Relaxed crystal structures

TaCo2B3 (P6/mmm), relaxed in r2SCAN:
{"group": "P6/mmm", "cell": {"a": 4.372, "c": 3.256}, "sites": [["Ta", "1a", 0, 0, 0], ["B", "3g", 0.5, 0, 0.5], ["Co", "2c", "1/3", "2/3", 0]]}
